Relaxed structures from a DFT study of the asymmetric 90.0° tilt grain boundary about [110], (-1 1 0)/(0 0 -1) in bcc Mo

They can include metastable forms and reference structures, such as a clean host or a free molecule. Learned potentials proposed many of the starting structures, and made any amorphous part.

A form of the boundary (Mo312), relaxed in r2SCAN:
312
Lattice="8.9117 0 0.0008 2.2279 11.0837 -0.0018 4.4535 2.2345 49.793" pbc="T T T"
Mo 2.229 0.789 1.116
Mo 6.683 0.789 1.116
Mo 4.455 2.37 1.112
Mo 8.913 2.37 1.112
Mo 2.226 3.955 1.106
Mo 6.684 3.954 1.108
Mo 4.455 5.541 1.102
Mo 8.913 5.543 1.105
Mo 2.229 7.13 1.109
Mo 6.684 7.129 1.106
Mo 4.456 8.713 1.111
Mo 8.911 8.714 1.113
Mo 2.229 10.295 1.115
Mo 6.683 10.294 1.117
Mo 2.229 2.362 3.34
Mo 6.682 2.363 3.337
Mo 4.454 3.949 3.319
Mo 8.913 3.948 3.322
Mo 2.23 5.542 3.313
Mo 6.681 5.542 3.312
Mo 4.457 7.135 3.321
Mo 8.911 7.136 3.321
Mo 2.229 8.721 3.338
Mo 6.682 8.722 3.34
Mo 4.456 0.788 3.355
Mo 8.911 0.787 3.355
Mo 4.454 10.296 3.355
Mo 8.913 10.297 3.356
Mo 2.228 3.945 5.531
Mo 6.682 3.945 5.527
Mo 4.456 5.542 5.512
Mo 8.911 5.542 5.499
Mo 2.228 7.138 5.528
Mo 6.684 7.139 5.531
Mo 2.231 0.782 5.607
Mo 6.681 0.782 5.61
Mo 8.91 2.349 5.569
Mo 4.457 2.355 5.573
Mo 4.455 8.729 5.574
Mo 8.913 8.735 5.569
Mo 6.68 10.301 5.607
Mo 11.142 10.302 5.611
Mo 4.458 3.93 7.707
Mo 8.91 3.921 7.696
Mo 2.221 5.543 7.674
Mo 6.691 5.541 7.674
Mo 4.454 7.153 7.707
Mo 8.912 7.164 7.698
Mo 2.234 2.352 7.814
Mo 6.677 2.353 7.821
Mo 6.676 8.732 7.816
Mo 11.146 8.731 7.823
Mo 4.453 0.784 7.907
Mo 8.914 0.771 7.894
Mo 4.458 10.299 7.908
Mo 8.908 10.313 7.895
Mo 8.911 5.542 9.723
Mo 4.455 5.54 9.772
Mo 2.269 4.028 9.895
Mo 6.644 4.03 9.9
Mo 2.269 7.054 9.902
Mo 6.64 7.055 9.897
Mo 8.912 2.406 10.009
Mo 8.911 8.679 10.01
Mo 4.456 2.447 10.076
Mo 4.455 8.636 10.08
Mo 2.238 0.813 10.207
Mo 6.675 0.816 10.21
Mo 6.672 10.271 10.21
Mo 11.148 10.269 10.213
Mo 8.919 4.272 11.877
Mo 8.904 6.813 11.877
Mo 2.325 3.075 12.244
Mo 6.586 3.076 12.246
Mo 6.587 8.011 12.245
Mo 11.235 8.01 12.249
Mo 4.45 1.001 12.292
Mo 8.917 1.073 12.299
Mo 4.457 5.548 12.291
Mo 8.905 10.018 12.3
Mo 4.461 10.089 12.293
Mo 6.727 5.548 13.706
Mo 11.096 5.542 13.705
Mo 4.459 3.298 13.83
Mo 4.453 7.793 13.83
Mo 2.228 1.087 13.9
Mo 6.684 1.069 13.869
Mo 6.683 10.002 13.899
Mo 11.139 10.02 13.869
Mo 8.907 3.2 14.055
Mo 8.916 7.89 14.054
Mo 2.264 3.338 15.423
Mo 6.647 3.338 15.423
Mo 4.456 5.545 15.357
Mo 8.912 5.545 15.361
Mo 6.648 7.752 15.424
Mo 11.176 7.752 15.422
Mo 4.457 1.105 15.453
Mo 8.911 1.086 15.496
Mo 4.455 9.984 15.454
Mo 8.913 10.002 15.496
Mo 6.689 5.543 16.948
Mo 11.135 5.547 16.948
Mo 2.232 1.112 17.025
Mo 6.68 1.121 17.027
Mo 4.453 3.343 16.988
Mo 8.915 3.332 17.031
Mo 4.459 7.748 16.987
Mo 8.909 7.758 17.031
Mo 6.679 9.979 17.024
Mo 11.145 9.968 17.027
Mo 4.455 1.115 18.6
Mo 8.913 1.115 18.608
Mo 2.233 3.333 18.577
Mo 6.679 3.333 18.575
Mo 4.457 5.546 18.558
Mo 8.912 5.546 18.564
Mo 6.679 7.758 18.578
Mo 11.145 7.758 18.576
Mo 4.457 9.976 18.602
Mo 8.911 9.975 18.609
Mo 6.685 5.547 20.143
Mo 11.139 5.545 20.143
Mo 2.229 1.114 20.168
Mo 6.683 1.115 20.173
Mo 4.457 3.333 20.157
Mo 8.912 3.331 20.166
Mo 4.456 7.759 20.157
Mo 8.912 7.76 20.168
Mo 6.684 9.977 20.169
Mo 11.141 9.975 20.173
Mo 4.456 1.115 21.748
Mo 6.685 3.332 21.735
Mo 11.141 3.333 21.737
Mo 4.457 5.546 21.733
Mo 8.913 5.547 21.736
Mo 6.684 7.759 21.74
Mo 11.14 7.76 21.738
Mo 8.913 1.114 21.75
Mo 4.457 9.975 21.751
Mo 8.912 9.976 21.752
Mo 2.228 1.113 23.32
Mo 6.686 1.114 23.321
Mo 4.456 3.331 23.316
Mo 8.913 3.332 23.317
Mo 6.684 5.547 23.311
Mo 11.141 5.546 23.312
Mo 4.456 7.761 23.319
Mo 8.913 7.761 23.32
Mo 6.685 9.978 23.32
Mo 11.14 9.976 23.323
Mo 6.685 3.331 24.89
Mo 11.14 3.332 24.89
Mo 4.457 5.546 24.896
Mo 8.913 5.547 24.896
Mo 6.684 7.762 24.897
Mo 11.141 7.763 24.897
Mo 4.457 9.977 24.903
Mo 8.912 9.978 24.903
Mo 6.684 12.197 24.895
Mo 11.142 12.196 24.896
Mo 4.457 3.333 26.47
Mo 8.912 3.331 26.473
Mo 6.684 5.548 26.473
Mo 11.141 5.548 26.474
Mo 4.457 7.763 26.481
Mo 8.914 7.762 26.482
Mo 6.685 9.977 26.476
Mo 11.141 9.978 26.477
Mo 8.912 12.195 26.472
Mo 13.37 12.196 26.473
Mo 6.686 3.333 28.041
Mo 11.141 3.334 28.042
Mo 6.684 12.195 28.043
Mo 11.142 12.194 28.045
Mo 4.457 5.549 28.055
Mo 8.914 5.55 28.053
Mo 6.685 7.762 28.057
Mo 11.141 7.763 28.06
Mo 4.457 9.976 28.056
Mo 8.912 9.977 28.058
Mo 4.457 3.334 29.62
Mo 8.914 3.332 29.624
Mo 6.686 5.549 29.625
Mo 11.141 5.55 29.636
Mo 4.458 7.764 29.65
Mo 6.685 9.978 29.627
Mo 11.141 9.976 29.636
Mo 8.914 12.194 29.62
Mo 13.368 12.195 29.625
Mo 8.912 7.762 29.65
Mo 6.687 3.334 31.184
Mo 11.141 3.333 31.191
Mo 4.452 5.551 31.217
Mo 8.919 5.551 31.215
Mo 6.686 7.764 31.229
Mo 11.141 7.763 31.235
Mo 8.919 9.976 31.218
Mo 13.364 9.976 31.215
Mo 6.685 12.194 31.185
Mo 11.142 12.194 31.193
Mo 4.453 3.341 32.766
Mo 8.918 3.33 32.769
Mo 6.689 5.551 32.762
Mo 11.139 5.561 32.806
Mo 4.462 7.762 32.845
Mo 8.909 7.766 32.845
Mo 6.682 9.977 32.762
Mo 11.144 9.966 32.805
Mo 8.918 12.188 32.766
Mo 13.365 12.197 32.768
Mo 6.685 3.307 34.297
Mo 11.143 3.325 34.339
Mo 6.687 12.223 34.297
Mo 11.14 12.204 34.34
Mo 4.422 5.558 34.371
Mo 8.949 5.557 34.369
Mo 6.686 7.764 34.432
Mo 11.142 7.764 34.436
Mo 8.95 9.971 34.37
Mo 13.334 9.971 34.37
Mo 6.681 5.419 35.739
Mo 6.691 10.11 35.738
Mo 4.459 3.289 35.924
Mo 8.915 3.307 35.894
Mo 8.914 12.24 35.923
Mo 13.37 12.222 35.893
Mo 11.145 5.516 35.963
Mo 11.139 10.011 35.963
Mo 4.501 7.767 36.088
Mo 8.87 7.761 36.087
Mo 11.137 3.22 37.5
Mo 6.693 3.291 37.492
Mo 4.362 5.299 37.544
Mo 9.01 5.298 37.548
Mo 11.141 7.761 37.502
Mo 9.011 10.233 37.547
Mo 13.272 10.234 37.549
Mo 6.681 12.236 37.494
Mo 11.147 12.309 37.501
Mo 6.694 6.496 37.916
Mo 6.678 9.037 37.916
Mo 4.449 3.04 39.58
Mo 8.926 3.038 39.583
Mo 8.922 12.494 39.583
Mo 13.36 12.496 39.586
Mo 11.142 4.673 39.713
Mo 11.141 10.863 39.717
Mo 6.686 4.631 39.783
Mo 6.686 10.903 39.784
Mo 8.958 6.254 39.896
Mo 13.329 6.255 39.891
Mo 8.954 9.279 39.893
Mo 13.328 9.281 39.898
Mo 11.142 7.769 40.021
Mo 6.686 7.767 40.07
Mo 6.689 2.996 41.898
Mo 11.139 3.01 41.885
Mo 6.683 12.538 41.899
Mo 11.145 12.525 41.886
Mo 4.451 4.578 41.97
Mo 8.922 4.577 41.977
Mo 8.92 10.957 41.972
Mo 13.363 10.957 41.979
Mo 6.686 6.145 42.095
Mo 11.144 6.156 42.086
Mo 8.907 7.768 42.119
Mo 13.377 7.766 42.119
Mo 6.688 9.388 42.097
Mo 11.14 9.379 42.086
Mo 4.455 3.007 44.182
Mo 8.917 3.008 44.186
Mo 6.685 4.574 44.223
Mo 11.143 4.58 44.219
Mo 6.688 10.96 44.224
Mo 11.14 10.954 44.22
Mo 8.917 12.527 44.183
Mo 13.367 12.527 44.186
Mo 8.913 6.17 44.262
Mo 13.369 6.171 44.265
Mo 6.686 7.767 44.294
Mo 11.142 7.767 44.281
Mo 8.916 9.364 44.266
Mo 13.37 9.364 44.262
Mo 6.685 3.012 46.437
Mo 11.143 3.013 46.438
Mo 6.687 12.522 46.438
Mo 11.141 12.521 46.438
Mo 8.915 4.587 46.453
Mo 13.368 4.588 46.455
Mo 6.687 6.173 46.472
Mo 11.14 6.174 46.472
Mo 8.917 7.767 46.481
Mo 13.367 7.767 46.48
Mo 6.685 9.361 46.471
Mo 11.144 9.36 46.474
Mo 8.915 10.946 46.456
Mo 13.369 10.947 46.453
Mo 8.915 3.015 48.676
Mo 13.369 3.014 48.678
Mo 6.687 4.595 48.68
Mo 11.142 4.596 48.682
Mo 8.914 6.18 48.687
Mo 13.369 6.179 48.684
Mo 6.685 7.767 48.688
Mo 11.143 7.768 48.69
Mo 8.913 9.355 48.685
Mo 13.371 9.354 48.687
Mo 6.684 10.939 48.681
Mo 11.143 10.939 48.681
Mo 8.914 12.52 48.677
Mo 13.369 12.52 48.677

A form of the boundary (Mo312), relaxed in r2SCAN:
312
Lattice="8.9117 0 0.0015 2.2279 11.0837 0.0004 4.4517 0.9748 49.797" pbc="T T T"
Mo 2.228 0.792 1.123
Mo 6.684 0.793 1.122
Mo 4.456 2.372 1.125
Mo 8.912 2.371 1.127
Mo 2.228 3.954 1.117
Mo 6.684 3.955 1.121
Mo 4.456 5.54 1.106
Mo 8.911 5.54 1.106
Mo 2.228 7.127 1.097
Mo 6.683 7.127 1.098
Mo 4.455 8.713 1.099
Mo 8.912 8.713 1.099
Mo 2.228 10.296 1.107
Mo 6.684 10.295 1.11
Mo 4.454 3.947 3.342
Mo 8.914 3.946 3.342
Mo 2.228 5.532 3.318
Mo 6.684 5.531 3.318
Mo 4.455 7.128 3.308
Mo 8.912 7.127 3.307
Mo 2.228 8.721 3.315
Mo 6.684 8.721 3.314
Mo 4.455 10.304 3.337
Mo 8.914 10.304 3.337
Mo 4.456 0.796 3.361
Mo 8.912 0.798 3.36
Mo 2.228 2.368 3.361
Mo 6.683 2.369 3.361
Mo 4.455 5.523 5.522
Mo 8.912 5.524 5.523
Mo 2.227 7.127 5.504
Mo 6.683 7.127 5.5
Mo 4.456 8.728 5.52
Mo 8.912 8.729 5.52
Mo 2.23 0.803 5.62
Mo 6.682 0.804 5.623
Mo 4.457 2.362 5.622
Mo 8.91 2.364 5.619
Mo 2.228 3.938 5.581
Mo 6.683 3.935 5.572
Mo 6.684 10.317 5.571
Mo 11.14 10.313 5.578
Mo 2.229 5.512 7.7
Mo 6.683 5.493 7.684
Mo 4.448 7.127 7.657
Mo 8.919 7.129 7.657
Mo 11.139 8.742 7.702
Mo 6.684 8.761 7.685
Mo 4.457 3.923 7.814
Mo 8.911 3.925 7.815
Mo 4.456 10.328 7.818
Mo 8.911 10.329 7.816
Mo 4.454 0.798 7.938
Mo 8.913 0.804 7.926
Mo 2.227 2.366 7.923
Mo 6.686 2.372 7.935
Mo 6.684 7.128 9.687
Mo 4.422 5.584 9.831
Mo 8.948 5.584 9.83
Mo 11.139 7.12 9.797
Mo 4.415 8.669 9.836
Mo 8.95 8.672 9.836
Mo 2.23 4.02 10.092
Mo 6.682 4.089 10.118
Mo 6.686 10.164 10.128
Mo 11.138 10.235 10.1
Mo 2.228 0.758 10.226
Mo 6.685 0.772 10.226
Mo 4.455 2.4 10.221
Mo 8.913 2.412 10.222
Mo 5.427 7.134 11.887
Mo 7.945 7.136 11.887
Mo 4.456 0.535 12.306
Mo 8.914 0.569 12.316
Mo 2.227 2.625 12.316
Mo 6.686 2.66 12.306
Mo 4.396 4.656 12.252
Mo 8.974 4.658 12.252
Mo 11.142 7.155 12.301
Mo 4.397 9.616 12.254
Mo 8.974 9.618 12.254
Mo 6.684 4.952 13.713
Mo 6.685 9.325 13.713
Mo 2.23 4.88 13.846
Mo 11.14 9.4 13.848
Mo 2.235 0.513 13.887
Mo 6.679 0.518 13.872
Mo 4.462 2.674 13.872
Mo 8.907 2.681 13.888
Mo 4.321 7.14 13.992
Mo 9.049 7.138 13.992
Mo 6.685 7.138 15.339
Mo 4.464 0.47 15.43
Mo 6.678 2.725 15.43
Mo 4.455 4.893 15.435
Mo 8.915 4.892 15.439
Mo 4.455 9.386 15.439
Mo 8.914 9.386 15.435
Mo 8.907 0.505 15.458
Mo 2.235 2.69 15.457
Mo 11.141 7.139 15.496
Mo 2.232 0.488 17.016
Mo 6.682 0.491 17.011
Mo 4.461 2.703 17.01
Mo 8.909 2.706 17.016
Mo 6.684 4.929 16.962
Mo 11.142 4.913 17.007
Mo 4.466 7.14 17.023
Mo 8.904 7.136 17.023
Mo 6.686 9.348 16.962
Mo 11.14 9.364 17.008
Mo 4.459 0.486 18.586
Mo 8.912 0.49 18.599
Mo 2.23 2.703 18.599
Mo 6.684 2.707 18.586
Mo 4.461 4.921 18.587
Mo 8.909 4.923 18.59
Mo 6.685 7.139 18.559
Mo 11.141 7.139 18.598
Mo 4.461 9.355 18.59
Mo 8.909 9.356 18.587
Mo 2.231 0.488 20.166
Mo 6.684 0.487 20.166
Mo 4.459 2.705 20.166
Mo 8.912 2.705 20.167
Mo 6.685 4.926 20.151
Mo 11.141 4.923 20.162
Mo 4.459 7.138 20.166
Mo 8.911 7.139 20.166
Mo 6.685 9.351 20.151
Mo 11.141 9.354 20.163
Mo 4.458 0.488 21.744
Mo 8.913 0.489 21.748
Mo 6.685 2.705 21.743
Mo 11.142 2.704 21.747
Mo 4.459 4.922 21.746
Mo 8.912 4.924 21.747
Mo 6.685 7.138 21.735
Mo 11.141 7.138 21.744
Mo 4.459 9.353 21.746
Mo 8.912 9.354 21.744
Mo 2.23 0.489 23.321
Mo 6.685 0.489 23.321
Mo 4.457 2.704 23.321
Mo 8.913 2.704 23.322
Mo 6.685 4.921 23.315
Mo 11.142 4.921 23.319
Mo 4.459 7.138 23.321
Mo 8.914 7.137 23.322
Mo 6.687 9.355 23.315
Mo 11.141 9.354 23.319
Mo 4.458 0.488 24.896
Mo 8.914 0.487 24.9
Mo 6.686 2.704 24.897
Mo 11.141 2.705 24.898
Mo 4.458 4.921 24.9
Mo 8.914 4.922 24.902
Mo 6.686 7.137 24.894
Mo 11.141 7.138 24.896
Mo 4.458 9.354 24.898
Mo 8.913 9.355 24.899
Mo 4.458 2.704 26.478
Mo 8.913 2.704 26.481
Mo 6.686 4.922 26.475
Mo 11.141 4.921 26.476
Mo 4.458 7.138 26.478
Mo 8.915 7.138 26.481
Mo 6.687 9.355 26.474
Mo 11.142 9.355 26.475
Mo 8.914 11.57 26.475
Mo 13.37 11.57 26.476
Mo 6.688 7.135 28.049
Mo 4.457 9.354 28.049
Mo 6.686 11.57 28.049
Mo 6.688 2.705 28.052
Mo 11.141 2.706 28.05
Mo 4.459 4.921 28.053
Mo 8.914 4.921 28.062
Mo 11.141 7.136 28.051
Mo 8.914 9.354 28.053
Mo 11.141 11.571 28.052
Mo 4.458 2.705 29.634
Mo 8.914 2.708 29.645
Mo 6.688 4.92 29.63
Mo 11.141 4.921 29.63
Mo 4.458 7.136 29.634
Mo 8.914 7.133 29.645
Mo 6.688 9.354 29.629
Mo 11.141 9.354 29.631
Mo 8.916 11.571 29.63
Mo 13.369 11.57 29.631
Mo 6.69 2.703 31.21
Mo 11.139 2.704 31.206
Mo 4.459 4.92 31.199
Mo 8.915 4.92 31.238
Mo 6.69 7.136 31.206
Mo 11.138 7.138 31.21
Mo 8.916 9.352 31.211
Mo 13.37 9.355 31.198
Mo 6.687 11.569 31.197
Mo 11.141 11.573 31.21
Mo 4.46 2.695 32.788
Mo 8.914 2.711 32.834
Mo 6.696 4.923 32.773
Mo 11.134 4.918 32.774
Mo 4.458 7.145 32.789
Mo 8.916 7.13 32.835
Mo 6.69 9.353 32.78
Mo 11.139 9.356 32.786
Mo 8.918 11.568 32.785
Mo 13.367 11.571 32.78
Mo 4.459 4.92 34.3
Mo 13.365 9.369 34.339
Mo 6.692 11.554 34.338
Mo 6.686 2.673 34.361
Mo 11.144 2.673 34.357
Mo 6.685 7.167 34.358
Mo 11.145 7.166 34.362
Mo 8.922 9.334 34.367
Mo 11.135 11.589 34.367
Mo 8.915 4.92 34.458
Mo 6.551 4.921 35.804
Mo 11.279 4.919 35.804
Mo 4.46 2.659 35.949
Mo 6.693 9.378 35.908
Mo 11.138 9.385 35.924
Mo 8.92 11.541 35.924
Mo 13.364 11.546 35.909
Mo 13.37 7.178 35.951
Mo 8.914 2.734 36.083
Mo 8.916 7.107 36.083
Mo 6.626 2.441 37.542
Mo 11.202 2.443 37.542
Mo 4.458 4.903 37.496
Mo 6.626 7.401 37.545
Mo 11.204 7.403 37.544
Mo 8.913 9.399 37.49
Mo 13.373 9.434 37.48
Mo 6.685 11.489 37.48
Mo 11.144 11.524 37.49
Mo 7.655 4.923 37.909
Mo 10.172 4.925 37.909
Mo 6.686 9.646 39.574
Mo 11.145 9.659 39.575
Mo 8.914 11.287 39.571
Mo 13.372 11.301 39.57
Mo 4.462 1.824 39.697
Mo 8.913 1.895 39.669
Mo 8.918 7.97 39.678
Mo 13.369 8.039 39.705
Mo 6.649 3.387 39.961
Mo 11.185 3.389 39.961
Mo 4.461 4.938 39.999
Mo 6.652 6.474 39.967
Mo 11.178 6.475 39.965
Mo 8.916 4.93 40.109
Mo 8.914 9.687 41.861
Mo 13.373 9.693 41.874
Mo 6.686 11.254 41.87
Mo 11.146 11.261 41.858
Mo 6.688 1.729 41.98
Mo 11.143 1.731 41.978
Mo 6.689 8.134 41.982
Mo 11.142 8.136 41.983
Mo 4.461 3.317 42.095
Mo 8.915 3.298 42.111
Mo 6.681 4.93 42.139
Mo 11.151 4.932 42.14
Mo 13.371 6.547 42.097
Mo 8.917 6.566 42.112
Mo 4.459 1.745 44.218
Mo 8.915 1.742 44.226
Mo 8.917 8.124 44.224
Mo 13.372 8.12 44.215
Mo 6.69 9.695 44.177
Mo 11.142 9.696 44.174
Mo 8.917 11.254 44.174
Mo 13.369 11.256 44.176
Mo 6.687 3.33 44.276
Mo 11.144 3.331 44.276
Mo 8.916 4.932 44.296
Mo 13.372 4.932 44.292
Mo 6.687 6.535 44.274
Mo 11.145 6.535 44.275
Mo 8.916 9.69 46.435
Mo 13.371 9.691 46.435
Mo 6.688 11.261 46.436
Mo 11.143 11.262 46.436
Mo 6.686 1.755 46.459
Mo 11.145 1.755 46.46
Mo 8.916 3.337 46.482
Mo 13.372 3.338 46.482
Mo 6.688 4.932 46.489
Mo 11.145 4.931 46.489
Mo 8.916 6.528 46.478
Mo 13.372 6.527 46.479
Mo 6.686 8.112 46.455
Mo 11.146 8.112 46.454
Mo 8.915 1.764 48.686
Mo 13.372 1.763 48.689
Mo 6.688 3.346 48.697
Mo 11.144 3.346 48.698
Mo 8.917 4.932 48.698
Mo 13.371 4.932 48.699
Mo 6.688 6.518 48.69
Mo 11.144 6.519 48.69
Mo 8.915 8.104 48.676
Mo 13.372 8.104 48.679
Mo 6.687 9.687 48.67
Mo 11.144 9.687 48.671
Mo 8.916 11.266 48.674
Mo 13.371 11.266 48.673
